Relaxed structures from a DFT study of gaseous InF3(py); name: trifluoro(pyridine)indium

They can include metastable forms and fragments. An ion may have rearranged or come apart. Learned potentials proposed many of the starting structures.

The neutral form of InF3(py) (5 C, 3 F, 5 H, 1 In and 1 N atoms, singlet), relaxed in ωB97X-D3(BJ):
15
pbc="F F F"
In -0.981 2.531 -0.027
F 0.382 3.618 -0.901
F -1.096 2.752 1.913
F -2.556 2.125 -1.116
C 0.633 0.073 0.99
C 1.155 -1.214 1.035
C 0.819 -2.108 0.018
C -0.028 -1.688 -1.008
C -0.509 -0.384 -0.984
N -0.172 0.467 -0.006
H 0.842 0.816 1.765
H 1.81 -1.507 1.859
H 1.213 -3.128 0.026
H -0.32 -2.359 -1.818
H -1.19 0.006 -1.746

The cation of InF3(py) (5 C, 3 F, 5 H, 1 In and 1 N atoms, charge +1, doublet), relaxed in ωB97X-D3(BJ):
15
pbc="F F F"
In 0.04 -2.971 -0.569
F -1.156 -1.464 -0.839
F -0.229 -4.732 -1.222
F 1.488 -2.224 0.464
C -1.128 0.897 1.205
C 0.219 0.571 1.398
C 1.119 0.769 0.346
C 0.69 1.286 -0.878
C -0.667 1.596 -1.043
N -1.397 1.374 0.016
H -1.927 0.787 1.945
H 0.533 0.164 2.362
H 2.169 0.502 0.485
H 1.372 1.454 -1.715
H -1.126 1.991 -1.955

The anion of InF3(py) (5 C, 3 F, 5 H, 1 In and 1 N atoms, charge -1, doublet), relaxed in ωB97X-D3(BJ):
15
pbc="F F F"
In -0.93 2.422 -0.021
F 0.441 3.758 -0.549
F -1.562 2.945 1.787
F -2.399 2.408 -1.361
C 0.738 0.043 0.969
C 1.257 -1.224 0.977
C 0.861 -2.184 -0.002
C -0.1 -1.743 -0.962
C -0.589 -0.465 -0.932
N -0.188 0.469 0.02
H 1.025 0.786 1.718
H 1.98 -1.485 1.757
H 1.264 -3.199 -0.011
H -0.469 -2.422 -1.738
H -1.33 -0.109 -1.652

The neutral form of InF2(py) (5 C, 2 F, 5 H, 1 In and 1 N atoms, doublet), relaxed in ωB97X-D3(BJ):
14
pbc="F F F"
In -2.326 -1.817 -0.753
F -3.343 -0.161 -1.192
F -2.338 -2.418 1.146
C -0.313 0.633 -0.943
C 0.749 1.48 -0.644
C 1.653 1.095 0.347
C 1.461 -0.119 1.008
C 0.374 -0.908 0.65
N -0.476 -0.536 -0.313
H -1.074 0.885 -1.686
H 0.855 2.429 -1.174
H 2.496 1.74 0.608
H 2.138 -0.449 1.799
H 0.145 -1.855 1.148

The cation of InF2(py) (5 C, 2 F, 5 H, 1 In and 1 N atoms, charge +1, singlet), relaxed in ωB97X-D3(BJ):
14
pbc="F F F"
In -2.399 -1.45 -0.361
F -3.417 -0.544 -1.682
F -2.361 -2.946 0.807
C -0.374 0.762 -0.812
C 0.793 1.493 -0.659
C 1.748 1.055 0.262
C 1.508 -0.104 1.005
C 0.321 -0.791 0.808
N -0.594 -0.357 -0.086
H -1.157 1.053 -1.517
H 0.947 2.394 -1.257
H 2.677 1.614 0.399
H 2.233 -0.476 1.733
H 0.076 -1.704 1.359

The anion of InF2(py) (5 C, 2 F, 5 H, 1 In and 1 N atoms, charge -1, singlet), relaxed in ωB97X-D3(BJ):
14
pbc="F F F"
In -3.746 2.408 1.03
F -3.336 0.822 -0.26
F -1.764 2.531 1.695
C 1.47 -1.596 -0.972
C 2.068 -0.746 -0.043
C 1.272 0.224 0.574
C -0.078 0.301 0.24
C -0.576 -0.606 -0.705
N 0.177 -1.537 -1.304
H 2.065 -2.369 -1.478
H 3.134 -0.844 0.189
H 1.695 0.916 1.31
H -0.744 1.046 0.696
H -1.637 -0.551 -0.971
